Relaxed structures from a DFT study of Ga on In's site at the intrinsic stacking fault on (111) in InP (F-43m)

They can include metastable forms, forms that only their symmetry keeps from distorting, and reference structures, such as a clean host or a free molecule. Many lattices were held, and may come from another functional. Learned potentials proposed many of the starting structures, and made any amorphous part.

A periodic cell with the fault and a point defect at one site (1 Ga, 95 In and 96 P atoms), relaxed in r2SCAN:
192
Lattice="12.6145 -7.283 0 0 14.566 0 0 0 27.4822" pbc="T T T"
P 6.309 -3.642 2.57
P 10.51 -3.64 2.564
P 0 0 2.566
P 4.205 0 2.566
P 8.411 -0.001 2.57
P 2.103 3.641 2.566
P 6.31 3.643 2.564
P 10.511 3.641 2.57
P 0.001 7.284 2.57
P 4.205 7.284 2.57
P 8.409 7.282 2.57
P 2.103 10.922 2.564
In 8.412 -4.857 3.432
In 12.612 -4.854 3.423
In 6.307 -1.214 3.428
In 10.514 -1.215 3.431
In 4.208 2.429 3.422
In 8.408 2.426 3.431
In 2.103 6.068 3.428
In 6.306 6.068 3.431
In 10.513 6.069 3.428
In 0 9.713 3.431
In 4.206 9.713 3.431
In 2.103 13.349 3.423
P 8.415 -4.859 6.01
P 12.612 -4.853 5.999
P 6.309 -1.214 6.005
P 10.518 -1.215 6.01
P 4.209 2.43 5.999
P 8.406 2.424 6.01
P 2.103 6.07 6.005
P 6.303 6.067 6.01
P 10.512 6.069 6.005
P 0 9.717 6.01
P 4.207 9.716 6.01
P 2.103 13.349 5.999
In 2.103 1.214 6.841
In 10.519 -6.073 6.873
In 4.206 -2.42 6.873
In 8.412 -2.428 6.862
In 6.302 1.21 6.873
In 10.513 1.214 6.866
In 0.007 4.852 6.872
In 4.199 4.852 6.872
In 8.409 4.855 6.862
In 2.103 8.499 6.862
In 6.308 8.497 6.866
In 0.001 12.146 6.873
P 8.41 -2.427 9.437
P 2.103 1.214 9.411
P 10.513 1.214 9.443
P 8.411 4.856 9.437
P 2.103 8.497 9.437
P 6.308 8.497 9.443
P 10.527 -6.076 9.452
P 4.205 -2.411 9.451
P 6.294 1.207 9.451
P 0.014 4.847 9.451
P 4.192 4.847 9.451
P 0.002 12.155 9.452
In 6.306 -3.637 10.301
In 10.514 -3.641 10.295
In 0.028 0.016 10.335
In 4.179 0.016 10.334
In 8.406 0.001 10.301
In 2.103 3.611 10.334
In 6.307 3.642 10.295
In 10.516 3.646 10.302
In 0.003 7.28 10.301
In 4.204 7.279 10.301
In 8.415 7.284 10.302
In 2.104 10.926 10.295
P 6.284 -3.622 12.883
P 10.506 -3.637 12.874
P 8.382 0.012 12.883
P 0.137 0.08 12.93
P 4.068 0.079 12.929
P 2.103 3.484 12.929
P 6.314 3.645 12.874
P 10.536 3.661 12.883
P 0.005 7.253 12.882
P 4.201 7.253 12.882
P 8.438 7.294 12.883
P 2.103 10.917 12.874
In 10.561 -6.062 13.735
In 4.175 -2.389 13.734
In 8.402 -2.423 13.736
Ga 2.103 1.214 13.733
In 6.259 1.22 13.734
In 10.512 1.214 13.73
In 0.019 4.81 13.734
In 4.186 4.81 13.734
In 8.417 4.86 13.736
In 2.103 8.488 13.736
In 6.307 8.497 13.73
In 0.03 12.177 13.734
P 2.102 1.213 16.147
P 10.515 -6.068 16.314
P 4.202 -2.425 16.313
P 8.409 -2.427 16.316
P 6.304 1.215 16.313
P 10.513 1.214 16.311
P 0 4.852 16.313
P 4.204 4.852 16.313
P 8.41 4.855 16.316
P 2.103 8.496 16.316
P 6.307 8.497 16.311
P 0.002 12.14 16.313
In 0.025 0.014 17.129
In 4.179 0.015 17.128
In 2.102 3.612 17.128
In 6.305 -3.64 17.167
In 10.512 -3.642 17.171
In 8.408 0.002 17.167
In 6.307 3.641 17.171
In 10.514 3.642 17.168
In 0 7.281 17.167
In 4.205 7.281 17.167
In 8.411 7.284 17.168
In 2.102 10.925 17.171
P 10.51 -3.641 19.746
P 0.012 0.007 19.712
P 4.19 0.007 19.711
P 8.407 0.002 19.743
P 12.613 -0.004 19.742
P 2.101 3.625 19.711
P 6.307 3.642 19.746
P 10.515 3.641 19.743
P 4.205 7.279 19.742
P 8.411 7.285 19.743
P 2.102 10.923 19.746
P 6.303 10.925 19.743
In 8.407 -4.853 20.603
In 2.102 -1.212 20.595
In 6.294 -1.207 20.584
In 10.508 -1.214 20.603
In 0.002 2.426 20.595
In 4.202 2.426 20.595
In 8.411 2.43 20.603
In 2.102 6.054 20.584
In 6.31 6.069 20.603
In 10.523 6.076 20.584
In 0.001 9.707 20.603
In 4.203 9.707 20.603
P 8.408 -4.855 23.179
P 2.102 -1.213 23.173
P 6.301 -1.211 23.164
P 10.51 -1.214 23.179
P 0 2.426 23.173
P 4.203 2.426 23.172
P 8.41 2.428 23.179
P 2.102 6.062 23.164
P 6.308 6.069 23.179
P 10.517 6.072 23.165
P 0 9.708 23.179
P 4.204 9.708 23.179
In 10.512 -6.069 24.034
In 4.204 -2.428 24.034
In 8.403 -2.425 24.032
In 2.102 1.213 24.035
In 6.306 1.214 24.034
In 10.511 1.213 24.039
In -0.001 4.854 24.034
In 4.204 4.854 24.034
In 8.415 4.858 24.032
In 2.102 8.489 24.032
In 6.307 8.496 24.039
In 0 12.138 24.034
P 10.511 -6.07 26.612
P 4.205 -2.428 26.611
P 8.406 -2.426 26.61
P 2.102 1.213 26.612
P 6.307 1.213 26.611
P 10.512 1.213 26.616
P -0.001 4.855 26.611
P 4.205 4.855 26.611
P 8.413 4.857 26.61
P 2.102 8.493 26.61
P 6.307 8.496 26.616
P 0 12.138 26.612
In 6.307 -3.642 27.475
In 10.509 -3.64 27.469
In 0 -0.001 27.472
In 4.205 -0.001 27.471
In 8.409 0 27.475
In 2.102 3.641 27.471
In 6.309 3.642 27.469
In 10.512 3.641 27.475
In 0 7.282 27.475
In 4.205 7.282 27.475
In 8.41 7.283 27.475
In 2.102 10.921 27.469

A periodic cell with the fault and a point defect at one site (1 Ga, 95 In and 96 P atoms), relaxed in r2SCAN:
192
Lattice="12.6145 -7.283 0 0 14.566 0 0 0 27.4822" pbc="T T T"
In 6.312 -3.644 -0.001
In 6.304 3.639 -0.001
In 0.001 7.287 -0.001
P 6.317 -3.647 2.578
P 10.512 -3.641 2.573
P 0 0 2.568
P 4.206 -0.001 2.573
P 8.41 0 2.566
P 2.102 3.643 2.573
P 6.298 3.636 2.578
P 10.511 3.641 2.573
P 0 7.294 2.578
P 4.205 7.283 2.566
P 8.409 7.282 2.573
P 2.103 10.924 2.573
In 8.42 -4.861 3.447
In 2.102 -1.214 3.429
In 6.31 -1.216 3.428
In 10.513 -1.211 3.428
In 0 2.427 3.429
In 4.195 2.422 3.448
In 8.407 2.426 3.428
In 2.102 6.072 3.428
In 6.305 6.067 3.428
In 10.513 6.069 3.429
In 0 9.722 3.447
In 4.208 9.71 3.428
P 8.431 -4.868 6.03
P 2.103 -1.215 6.005
P 6.312 -1.218 6.004
P 10.512 -1.208 6.004
P -0.001 2.428 6.005
P 4.182 2.415 6.03
P 8.403 2.424 6.004
P 2.102 6.075 6.004
P 6.301 6.066 6.004
P 10.511 6.068 6.005
P -0.001 9.735 6.03
P 4.21 9.707 6.004
In 10.538 -6.085 6.9
In 4.207 -2.429 6.856
In 8.415 -2.432 6.865
In 2.076 1.198 6.899
In 6.301 1.21 6.865
In 10.512 1.22 6.865
In 0 4.858 6.856
In 4.199 4.852 6.865
In 8.407 4.854 6.856
In 2.102 8.504 6.865
In 6.313 8.494 6.865
In 0 12.168 6.899
P 4.21 -2.431 9.429
P 8.434 -2.445 9.44
P 6.28 1.201 9.44
P 10.514 1.243 9.44
P 4.18 4.838 9.44
P -0.001 4.861 9.429
P 8.404 4.852 9.429
P 2.099 8.526 9.44
P 6.334 8.484 9.44
P 10.647 -6.148 9.489
P 1.969 1.137 9.488
P -0.001 12.293 9.487
In 10.541 -3.681 10.293
In 6.314 -3.646 10.291
Ga 0.003 -0.001 10.289
In 4.157 -0.007 10.294
In 8.409 -0.001 10.292
In 2.073 3.604 10.294
In 6.299 3.637 10.291
In 10.53 3.685 10.294
In 0 7.292 10.291
In 4.205 7.283 10.292
In 8.457 7.276 10.294
In 2.083 10.969 10.293
P 0.001 0 12.708
P 6.307 -3.641 12.871
P 10.514 -3.644 12.872
P 4.202 0 12.872
P 8.41 -0.001 12.873
P 2.101 3.639 12.873
P 6.308 3.642 12.872
P 10.513 3.644 12.872
P 0 7.282 12.871
P 4.205 7.283 12.873
P 8.413 7.282 12.872
P 2.101 10.927 12.872
In 10.538 -6.084 13.693
In 4.204 -2.428 13.731
In 8.41 -2.43 13.731
In 2.077 1.199 13.693
In 6.306 1.214 13.731
In 10.513 1.214 13.731
In 0 4.854 13.731
In 4.205 4.854 13.731
In 8.41 4.856 13.732
In 2.101 8.498 13.731
In 6.309 8.497 13.731
In 0 12.167 13.693
P 10.525 -6.076 16.283
P 4.207 -2.429 16.312
P 8.412 -2.429 16.312
P 2.091 1.207 16.283
P 6.306 1.213 16.312
P 10.513 1.216 16.312
P 0.001 4.857 16.312
P 4.204 4.854 16.313
P 8.409 4.854 16.312
P 2.103 8.499 16.312
P 6.31 8.496 16.312
P 0.001 12.152 16.283
In 10.516 -3.65 17.157
In 6.309 -3.642 17.169
In 0.001 0 17.173
In 4.197 0.002 17.157
In 8.411 0 17.169
In 2.101 3.633 17.157
In 6.307 3.641 17.17
In 10.519 3.648 17.157
In 0.001 7.285 17.17
In 4.206 7.283 17.169
In 8.42 7.285 17.157
In 2.097 10.931 17.157
P 6.308 -3.641 19.745
P 10.513 -3.645 19.736
P 0.001 0 19.747
P 4.202 0.002 19.736
P 8.411 0 19.745
P 2.103 3.638 19.736
P 6.309 3.642 19.745
P 10.516 3.644 19.736
P 0.001 7.282 19.745
P 4.206 7.283 19.745
P 8.414 7.285 19.736
P 2.1 10.927 19.736
In 8.411 -4.856 20.601
In 2.105 -1.214 20.603
In 6.305 -1.212 20.6
In 10.513 -1.218 20.6
In 0.001 2.429 20.603
In 4.205 2.427 20.601
In 8.414 2.43 20.6
In 2.103 6.065 20.6
In 6.311 6.071 20.6
In 10.512 6.068 20.603
In 0.001 9.712 20.601
In 4.203 9.713 20.6
P 8.411 -4.856 23.178
P 2.104 -1.215 23.181
P 6.307 -1.213 23.178
P 10.513 -1.216 23.178
P 0.001 2.429 23.181
P 4.206 2.427 23.178
P 8.412 2.429 23.178
P 2.103 6.068 23.178
P 6.31 6.07 23.178
P 10.512 6.068 23.181
P 0.001 9.711 23.178
P 4.205 9.712 23.178
In 10.513 -6.069 24.039
In 4.207 -2.428 24.043
In 8.41 -2.428 24.037
In 2.104 1.214 24.039
In 6.309 1.215 24.037
In 10.514 1.213 24.037
In 0.001 4.856 24.043
In 4.207 4.855 24.037
In 8.41 4.855 24.043
In 2.103 8.496 24.037
In 6.308 8.498 24.037
In 0.001 12.138 24.039
P 10.512 -6.069 26.616
P 4.208 -2.429 26.621
P 8.41 -2.428 26.615
P 2.104 1.214 26.616
P 6.307 1.214 26.615
P 10.513 1.214 26.615
P 0.001 4.858 26.621
P 4.205 4.855 26.615
P 8.408 4.854 26.621
P 2.103 8.497 26.615
P 6.308 8.497 26.615
P 0.001 12.138 26.616
In 10.512 -3.641 27.477
In 0.001 0 27.474
In 4.206 0 27.477
In 8.41 0 27.472
In 2.104 3.642 27.477
In 10.513 3.641 27.477
In 4.206 7.283 27.473
In 8.41 7.283 27.477
In 2.103 10.924 27.477

A periodic cell with the fault and a point defect at one site (1 Ga, 95 In and 96 P atoms), relaxed in r2SCAN:
192
Lattice="12.6145 -7.283 0 0 14.566 0 0 0 27.4822" pbc="T T T"
P 6.304 -3.64 2.561
P 10.512 -3.641 2.562
P 0 0 2.564
P 4.206 0 2.562
P 8.41 0 2.569
P 2.103 3.642 2.562
P 6.311 3.643 2.561
P 10.512 3.641 2.562
P 0 7.279 2.561
P 4.205 7.283 2.569
P 8.409 7.283 2.562
P 2.103 10.924 2.562
In 8.408 -4.854 3.419
In 2.104 -1.214 3.422
In 6.307 -1.214 3.427
In 10.513 -1.215 3.427
In 0 2.428 3.422
In 4.208 2.429 3.419
In 8.41 2.429 3.427
In 2.102 6.068 3.427
In 6.309 6.069 3.427
In 10.512 6.069 3.422
In 0 9.708 3.419
In 4.205 9.712 3.427
P 8.407 -4.854 5.997
P 2.104 -1.214 5.999
P 6.307 -1.215 6.005
P 10.514 -1.214 6.005
P 0 2.429 5.999
P 4.208 2.429 5.997
P 8.409 2.428 6.005
P 2.102 6.069 6.005
P 6.308 6.068 6.005
P 10.512 6.069 5.999
P 0 9.707 5.997
P 4.206 9.711 6.005
In 10.51 -6.068 6.853
In 4.204 -2.427 6.867
In 8.411 -2.428 6.864
In 2.105 1.215 6.853
In 6.307 1.213 6.864
In 10.512 1.215 6.864
In 0.001 4.854 6.867
In 4.204 4.855 6.864
In 8.412 4.856 6.867
In 2.103 8.498 6.864
In 6.309 8.496 6.864
In 0 12.136 6.853
P 10.51 -6.068 9.428
P 4.202 -2.426 9.444
P 8.414 -2.43 9.441
P 2.105 1.215 9.428
P 6.305 1.211 9.441
P 10.512 1.217 9.441
P 0.001 4.851 9.444
P 4.202 4.853 9.441
P 8.413 4.857 9.444
P 2.103 8.5 9.441
P 6.311 8.494 9.441
P 0.001 12.136 9.429
In 6.308 -3.642 10.3
In 10.514 -3.648 10.31
In 0.001 0 10.277
In 4.199 0.002 10.31
In 8.41 0 10.303
In 2.102 3.635 10.31
In 6.308 3.641 10.3
In 10.518 3.645 10.31
In 0.001 7.282 10.3
In 4.206 7.283 10.303
In 8.417 7.285 10.31
In 2.098 10.928 10.31
P 10.514 -3.658 12.895
P 6.307 -3.641 12.881
P 0 -0.001 12.853
P 4.191 0.007 12.895
P 8.41 0 12.886
P 2.102 3.624 12.896
P 6.309 3.642 12.881
P 10.526 3.65 12.895
P 0.001 7.281 12.881
P 4.205 7.282 12.886
P 8.425 7.29 12.895
P 2.09 10.933 12.895
In 4.204 -2.427 13.74
In 8.412 -2.432 13.742
In 6.303 1.213 13.742
In 10.515 1.217 13.743
In 0 4.853 13.74
In 4.203 4.851 13.742
In 8.412 4.856 13.74
In 2.101 8.5 13.743
In 6.312 8.496 13.742
In 10.54 -6.085 13.777
In 2.075 1.197 13.776
In 0.001 12.169 13.777
P 4.209 -2.43 16.32
P 8.432 -2.446 16.323
P 6.281 1.204 16.323
P 10.517 1.242 16.324
P 4.183 4.836 16.323
P 0 4.859 16.32
P 8.407 4.853 16.32
P 2.098 8.524 16.323
P 6.334 8.487 16.323
P 10.648 -6.148 16.371
P 1.967 1.134 16.372
P 0.001 12.295 16.372
In 10.538 -3.681 17.171
In 6.314 -3.645 17.173
Ga 0.001 0.001 17.172
In 4.158 -0.003 17.172
In 8.41 0 17.167
In 2.077 3.601 17.172
In 6.302 3.638 17.173
In 10.535 3.684 17.172
In 0 7.289 17.173
In 4.205 7.282 17.167
In 8.457 7.281 17.172
In 2.081 10.966 17.172
P -0.001 0 19.578
P 6.308 -3.642 19.747
P 10.512 -3.645 19.744
P 4.202 0.002 19.745
P 8.41 0 19.742
P 2.103 3.638 19.744
P 6.307 3.641 19.748
P 10.515 3.643 19.745
P 0 7.283 19.748
P 4.205 7.283 19.742
P 8.413 7.285 19.744
P 2.1 10.926 19.745
In 8.41 -4.855 20.605
In 2.077 -1.199 20.56
In 6.306 -1.213 20.599
In 10.512 -1.216 20.599
In 0 2.399 20.56
In 4.205 2.428 20.605
In 8.412 2.428 20.6
In 2.103 6.067 20.599
In 6.309 6.071 20.6
In 10.537 6.083 20.56
In 0 9.711 20.605
In 4.203 9.711 20.599
P 2.09 -1.206 23.144
P 0 2.413 23.144
P 10.525 6.077 23.145
P 8.41 -4.855 23.18
P 6.305 -1.211 23.175
P 10.511 -1.217 23.175
P 4.205 2.428 23.18
P 8.413 2.428 23.175
P 2.104 6.066 23.175
P 6.309 6.072 23.175
P 0 9.71 23.18
P 4.202 9.711 23.175
In 10.515 -6.071 24.029
In 4.193 -2.421 24.017
In 8.407 -2.427 24.036
In 2.1 1.212 24.028
In 6.31 1.216 24.036
In 10.513 1.211 24.036
In 0 4.841 24.017
In 4.208 4.856 24.036
In 8.422 4.862 24.017
In 2.102 8.494 24.036
In 6.306 8.499 24.036
In 0.001 12.142 24.028
P 10.513 -6.07 26.606
P 4.2 -2.424 26.597
P 8.408 -2.427 26.612
P 2.102 1.213 26.606
P 6.309 1.215 26.612
P 10.512 1.212 26.612
P 0 4.849 26.598
P 4.206 4.856 26.612
P 8.415 4.859 26.598
P 2.103 8.495 26.612
P 6.306 8.498 26.612
P 0 12.14 26.606
In 6.302 -3.638 27.465
In 10.513 -3.642 27.467
In 0 0 27.469
In 4.205 0 27.467
In 8.41 0 27.474
In 2.103 3.641 27.467
In 6.313 3.645 27.465
In 10.513 3.642 27.467
In 0 7.276 27.465
In 4.205 7.283 27.474
In 8.411 7.283 27.467
In 2.102 10.925 27.467

A periodic cell with the fault and a point defect at one site (1 Ga, 95 In and 96 P atoms), relaxed in r2SCAN:
192
Lattice="12.6145 -7.283 0 0 14.566 0 0 0 27.4822" pbc="T T T"
P 0.014 0.008 2.527
P 4.191 0.008 2.528
P 2.103 3.625 2.528
P 6.304 -3.641 2.56
P 10.512 -3.641 2.564
P 8.408 0.002 2.56
P 6.308 3.642 2.564
P 10.516 3.642 2.56
P -0.001 7.28 2.56
P 4.206 7.28 2.56
P 8.412 7.285 2.56
P 2.103 10.923 2.564
In 8.408 -4.853 3.421
In 2.103 -1.211 3.412
In 6.295 -1.207 3.401
In 10.51 -1.213 3.421
In 0.003 2.426 3.413
In 4.202 2.426 3.412
In 8.412 2.43 3.421
In 2.103 6.054 3.401
In 6.311 6.07 3.421
In 10.525 6.076 3.401
In 0.001 9.708 3.421
In 4.204 9.708 3.421
P 8.408 -4.855 5.997
P 2.103 -1.213 5.99
P 6.301 -1.211 5.982
P 10.511 -1.213 5.997
P 0.001 2.427 5.99
P 4.204 2.427 5.99
P 8.411 2.428 5.997
P 2.103 6.062 5.982
P 6.309 6.07 5.997
P 10.518 6.072 5.982
P 0 9.709 5.997
P 4.205 9.709 5.997
In 8.404 -2.425 6.849
In 8.416 4.858 6.849
In 2.103 8.49 6.849
In 10.513 -6.069 6.851
In 4.204 -2.427 6.851
In 2.103 1.214 6.854
In 6.306 1.214 6.851
In 10.512 1.214 6.858
In 0 4.854 6.851
In 4.205 4.854 6.851
In 6.307 8.497 6.858
In 0.001 12.139 6.851
P 10.512 -6.07 9.428
P 4.205 -2.428 9.428
P 8.407 -2.427 9.426
P 2.102 1.214 9.43
P 6.307 1.213 9.428
P 10.512 1.214 9.434
P 0 4.855 9.428
P 4.205 4.855 9.428
P 8.412 4.856 9.426
P 2.102 8.494 9.426
P 6.307 8.497 9.434
P 0 12.138 9.428
In 6.307 -3.64 10.296
In 10.511 -3.641 10.29
In 0 0 10.294
In 4.205 0 10.294
In 8.409 -0.001 10.296
In 2.103 3.642 10.294
In 6.309 3.642 10.29
In 10.512 3.643 10.296
In 0.001 7.282 10.296
In 4.204 7.282 10.296
In 8.411 7.282 10.296
In 2.103 10.923 10.29
P 6.309 -3.64 12.879
P 10.513 -3.642 12.873
P 0 -0.001 12.877
P 4.206 -0.001 12.877
P 8.409 -0.002 12.879
P 2.103 3.642 12.877
P 6.307 3.641 12.873
P 10.511 3.643 12.879
P 0.003 7.283 12.879
P 4.203 7.283 12.879
P 8.411 7.281 12.879
P 2.103 10.925 12.873
In 10.512 -6.068 13.74
In 4.204 -2.428 13.74
In 8.413 -2.43 13.745
In 2.102 1.214 13.737
In 6.307 1.215 13.74
In 10.512 1.214 13.736
In -0.001 4.855 13.74
In 4.206 4.855 13.74
In 8.406 4.853 13.745
In 2.102 8.501 13.745
In 6.307 8.497 13.736
In 0.001 12.138 13.74
P 10.512 -6.07 16.323
P 4.207 -2.428 16.323
P 8.42 -2.433 16.329
P 2.103 1.214 16.319
P 6.308 1.213 16.323
P 10.513 1.214 16.318
P 8.4 4.85 16.329
P 0.001 4.856 16.323
P 4.205 4.856 16.323
P 2.103 8.508 16.329
P 6.308 8.497 16.318
P -0.001 12.138 16.323
In 6.311 -3.642 17.178
In 10.523 -3.647 17.197
In 0.001 0.001 17.178
In 4.205 0.001 17.178
In 8.413 -0.002 17.178
In 2.103 3.641 17.178
In 6.297 3.636 17.197
In 10.51 3.641 17.178
In 0.001 7.286 17.178
In 4.205 7.286 17.178
In 8.408 7.281 17.178
In 2.103 10.937 17.197
P 10.536 -3.655 19.779
P 6.314 -3.644 19.753
P 0 0 19.754
P 4.206 0 19.754
P 8.415 -0.003 19.753
P 2.103 3.643 19.754
P 6.285 3.628 19.778
P 10.507 3.639 19.753
P 0.001 7.289 19.753
P 4.205 7.289 19.753
P 8.405 7.279 19.753
P 2.103 10.951 19.778
In 8.417 -4.858 20.613
In 2.103 -1.182 20.649
In 6.31 -1.215 20.607
In 10.519 -1.217 20.613
In 0.028 2.412 20.649
In 4.178 2.412 20.649
In 8.404 2.425 20.613
In 2.103 6.072 20.607
In 6.302 6.066 20.613
In 10.511 6.068 20.607
In 0.001 9.718 20.613
In 4.205 9.718 20.613
P 8.437 -4.866 23.188
P 6.312 -1.216 23.181
P 10.535 -1.23 23.188
P 2.104 -1.058 23.238
P 0.136 2.35 23.239
P 4.07 2.349 23.239
P 8.384 2.416 23.188
P 2.103 6.073 23.181
P 6.285 6.052 23.188
P 10.509 6.067 23.181
P 0.004 9.739 23.188
P 4.202 9.739 23.188
In 10.56 -6.072 24.039
In 4.185 -2.385 24.039
In 8.417 -2.431 24.037
Ga 2.103 1.214 24.038
In 6.261 1.211 24.039
In 10.513 1.214 24.036
In 0.027 4.816 24.039
In 4.179 4.816 24.039
In 8.404 4.852 24.037
In 2.103 8.504 24.037
In 6.308 8.497 24.036
In 0.022 12.181 24.038
P 2.103 1.214 26.442
P 10.515 -6.067 26.612
P 4.203 -2.427 26.611
P 8.41 -2.428 26.612
P 6.305 1.215 26.612
P 10.513 1.214 26.61
P 0 4.853 26.612
P 4.206 4.852 26.611
P 8.41 4.855 26.612
P 2.103 8.497 26.612
P 6.308 8.497 26.61
P 0.003 12.139 26.611
In 0.025 0.014 27.425
In 4.18 0.014 27.425
In 2.103 3.612 27.425
In 6.307 -3.64 27.467
In 10.512 -3.641 27.471
In 8.409 0.001 27.467
In 6.308 3.642 27.471
In 10.514 3.643 27.467
In 0.001 7.281 27.467
In 4.205 7.281 27.467
In 8.412 7.284 27.467
In 2.103 10.924 27.471

A periodic cell with the fault and a point defect at one site (1 Ga, 95 In and 96 P atoms), relaxed in r2SCAN:
192
Lattice="12.6145 -7.283 0 0 14.566 0 0 0 27.4822" pbc="T T T"
P 0 0 2.4
P 6.307 -3.641 2.564
P 10.512 -3.644 2.563
P 4.202 0.002 2.563
P 8.41 0 2.562
P 2.102 3.639 2.563
P 6.307 3.642 2.564
P 10.514 3.643 2.563
P 0 7.283 2.563
P 4.205 7.283 2.562
P 8.412 7.284 2.563
P 2.1 10.926 2.563
In 8.41 -4.855 3.422
In 2.078 -1.199 3.378
In 6.306 -1.213 3.418
In 10.512 -1.215 3.418
In 0 2.4 3.378
In 4.205 2.428 3.422
In 8.411 2.429 3.418
In 2.102 6.068 3.418
In 6.309 6.07 3.418
In 10.536 6.083 3.379
In 0 9.711 3.422
In 4.204 9.712 3.418
P 8.409 -4.855 5.997
P 2.089 -1.206 5.963
P 6.306 -1.212 5.994
P 10.511 -1.216 5.994
P 0 2.413 5.963
P 4.205 2.428 5.997
P 8.412 2.428 5.994
P 2.104 6.067 5.994
P 6.309 6.072 5.994
P 10.525 6.077 5.963
P 0 9.711 5.997
P 4.202 9.712 5.994
In 10.515 -6.07 6.847
In 4.193 -2.42 6.835
In 2.1 1.213 6.847
In 0 4.842 6.835
In 8.422 4.862 6.835
In 0 12.142 6.847
In 8.408 -2.427 6.854
In 6.309 1.216 6.854
In 10.513 1.212 6.854
In 4.208 4.856 6.854
In 2.102 8.495 6.854
In 6.306 8.499 6.854
P 10.513 -6.069 9.424
P 4.2 -2.424 9.415
P 8.409 -2.427 9.429
P 2.101 1.214 9.423
P 6.308 1.215 9.429
P 10.512 1.214 9.429
P 0 4.85 9.415
P 4.206 4.856 9.429
P 8.415 4.859 9.416
P 2.103 8.497 9.429
P 6.307 8.498 9.429
P 0 12.14 9.424
In 6.302 -3.638 10.286
In 10.513 -3.642 10.289
In 0 0.001 10.291
In 4.204 0.001 10.289
In 8.41 0.001 10.293
In 2.102 3.641 10.289
In 6.313 3.645 10.286
In 10.513 3.643 10.289
In 0 7.278 10.286
In 4.205 7.284 10.293
In 8.411 7.283 10.289
In 2.102 10.926 10.289
P 6.305 -3.64 12.869
P 10.513 -3.641 12.872
P 0 0.001 12.873
P 4.204 0 12.872
P 8.41 0.001 12.875
P 2.101 3.643 12.872
P 6.309 3.643 12.869
P 10.511 3.643 12.872
P 0 7.281 12.869
P 4.205 7.284 12.875
P 8.41 7.283 12.872
P 2.103 10.926 12.872
In 10.511 -6.068 13.735
In 4.205 -2.427 13.739
In 8.409 -2.428 13.734
In 2.102 1.215 13.735
In 6.306 1.216 13.734
In 10.513 1.214 13.734
In 0 4.856 13.739
In 4.205 4.855 13.734
In 8.409 4.856 13.74
In 2.101 8.497 13.733
In 6.308 8.499 13.734
In 0 12.139 13.735
P 10.511 -6.068 16.318
P 4.207 -2.428 16.323
P 8.41 -2.428 16.317
P 2.103 1.215 16.318
P 6.306 1.215 16.317
P 10.513 1.215 16.316
P 0 4.859 16.323
P 4.205 4.855 16.317
P 8.407 4.855 16.323
P 2.102 8.498 16.316
P 6.308 8.498 16.317
P 0 12.139 16.318
In 6.311 -3.643 17.182
In 10.512 -3.641 17.178
In 0 0.001 17.174
In 4.205 0.002 17.178
In 8.41 0.001 17.172
In 2.103 3.642 17.178
In 6.303 3.64 17.182
In 10.512 3.642 17.178
In 0 7.288 17.182
In 4.205 7.284 17.172
In 8.41 7.284 17.178
In 2.102 10.925 17.178
P 8.409 0.001 19.748
P 4.205 7.284 19.748
P 6.317 -3.646 19.761
P 10.512 -3.64 19.755
P 0 0.001 19.75
P 4.205 0 19.755
P 2.102 3.643 19.755
P 6.297 3.637 19.761
P 10.51 3.642 19.755
P 0 7.295 19.76
P 8.409 7.283 19.755
P 2.103 10.925 19.755
In 8.42 -4.86 20.629
In 2.101 -1.213 20.611
In 6.31 -1.215 20.61
In 10.513 -1.21 20.61
In 0 2.428 20.611
In 4.194 2.422 20.63
In 8.406 2.427 20.61
In 2.102 6.073 20.61
In 6.304 6.068 20.61
In 10.513 6.07 20.611
In 0 9.723 20.63
In 4.208 9.71 20.61
P 8.432 -4.868 23.212
P 2.103 -1.214 23.187
P 6.312 -1.217 23.186
P 10.512 -1.207 23.186
P 0 2.429 23.187
P 4.182 2.415 23.212
P 8.404 2.425 23.186
P 2.102 6.076 23.186
P 6.302 6.066 23.186
P 10.511 6.069 23.188
P 0 9.738 23.212
P 4.21 9.708 23.186
In 4.207 -2.428 24.04
In 8.415 -2.431 24.047
In 6.301 1.211 24.047
In 10.513 1.221 24.047
In 0 4.858 24.04
In 4.199 4.852 24.047
In 8.407 4.855 24.04
In 2.102 8.504 24.047
In 6.313 8.494 24.047
In 10.539 -6.084 24.083
In 2.075 1.199 24.083
In 0 12.17 24.084
P 4.208 -2.429 26.615
P 8.432 -2.445 26.622
P 6.281 1.203 26.622
P 10.515 1.242 26.622
P 4.182 4.838 26.622
P 0 4.859 26.614
P 8.406 4.854 26.615
P 2.099 8.525 26.622
P 6.334 8.486 26.622
P 10.649 -6.148 26.673
P 1.966 1.136 26.673
P 0 12.297 26.673
In 10.538 -3.681 27.472
In 6.314 -3.645 27.471
Ga 0.001 0.001 27.477
In 4.157 -0.003 27.472
In 8.41 0 27.469
In 2.076 3.602 27.473
In 6.301 3.638 27.471
In 10.533 3.685 27.473
In 0 7.29 27.47
In 4.205 7.283 27.469
In 8.457 7.28 27.473
In 2.081 10.968 27.473
